Relaxed structures: I41/amd YSi2(001) on I-42m Cu2CdGeSe4(001)

2 cells of YSi2(001) on 1 of Cu2CdGeSe4(001), with [110] along [100]; the film is strained by +2.9% and +2.9% in the plane and −4.5% along its normal. The learned potential PET-MAD placed the film on the substrate, for up to three pairs of terminations. DFT then relaxed up to 6 Å on each side of the interface, with the rest of the substrate held and the rest of the film rigid, and the same atoms of each slab alone.

The interface (4 Cd, 8 Cu, 4 Ge, 16 Se, 16 Si and 8 Y atoms), relaxed in r2SCAN+rVV10:
56
Lattice="5.754 0 0 0 5.754 0 0 0 48" pbc="T T F"
Cu 2.879 0.012 6.821
Se 4.601 1.435 6.877
Se 1.166 4.33 6.875
Cd 2.874 2.876 8.329
Ge 5.753 5.752 8.403
Se 1.338 1.329 9.891
Se 4.413 4.424 9.89
Cu 2.877 0 11.14
Cu 0 2.877 11.14
Se 4.204 1.55 12.403
Se 1.55 4.204 12.403
Cd 0 0 13.899
Ge 2.877 2.877 13.899
Se 1.55 1.55 15.395
Se 4.204 4.204 15.395
Cu 2.877 0 16.659
Cu 0 2.877 16.659
Se 4.427 1.327 17.922
Se 1.327 4.427 17.922
Ge 0 0 19.418
Cd 2.877 2.877 19.418
Se 1.327 1.327 20.914
Se 4.427 4.427 20.914
Cu 2.877 0 22.177
Cu -0.001 2.877 22.17
Se 4.187 1.574 23.424
Se 1.564 4.181 23.423
Cd 5.752 -0.001 24.851
Ge 2.874 2.877 24.974
Se 1.59 1.429 26.396
Se 4.158 4.324 26.396
Cu 5.752 2.877 27.467
Si 4.312 1.372 28.562
Si 1.436 4.383 28.562
Y 1.48 1.451 29.594
Y 4.269 4.304 29.593
Si 4.342 1.43 30.836
Si 1.406 4.326 30.835
Si 2.875 0 31.972
Si 5.752 2.877 31.989
Y 5.752 0 33.181
Y 2.875 2.877 33.159
Si 2.874 0 34.259
Si 5.751 2.877 34.259
Si 1.438 1.437 35.407
Si 4.315 4.314 35.407
Y 4.314 1.441 36.525
Y 1.437 4.318 36.525
Si 1.439 1.445 37.693
Si 4.316 4.322 37.693
Si 0.009 0 38.875
Si 2.886 2.877 38.875
Y 5.753 2.875 40.08
Y 2.876 5.752 40.08
Si 2.869 2.873 41.149
Si 5.746 5.75 41.149

The strained slab of I41/amd YSi2(001) alone (16 Si and 8 Y atoms), relaxed in r2SCAN+rVV10:
24
Lattice="5.754 0 0 0 5.754 0 0 0 25.92" pbc="T T F"
Si 4.314 1.442 6.687
Si 1.437 4.319 6.687
Y 1.437 1.442 7.792
Y 4.314 4.319 7.792
Si 4.314 1.443 8.947
Si 1.436 4.32 8.947
Si 2.877 0.003 10.107
Si 0 2.88 10.107
Y 5.753 0.002 11.291
Y 2.876 2.879 11.291
Si 2.876 0.002 12.387
Si 5.753 2.879 12.387
Si 1.439 1.439 13.535
Si 4.316 4.316 13.535
Y 4.315 1.444 14.652
Y 1.438 4.321 14.652
Si 1.44 1.448 15.821
Si 4.317 4.325 15.821
Si 0.01 0.002 17.003
Si 2.887 2.879 17.003
Y 2.877 0 18.208
Y 0 2.877 18.208
Si 2.87 2.875 19.277
Si 5.747 5.752 19.277
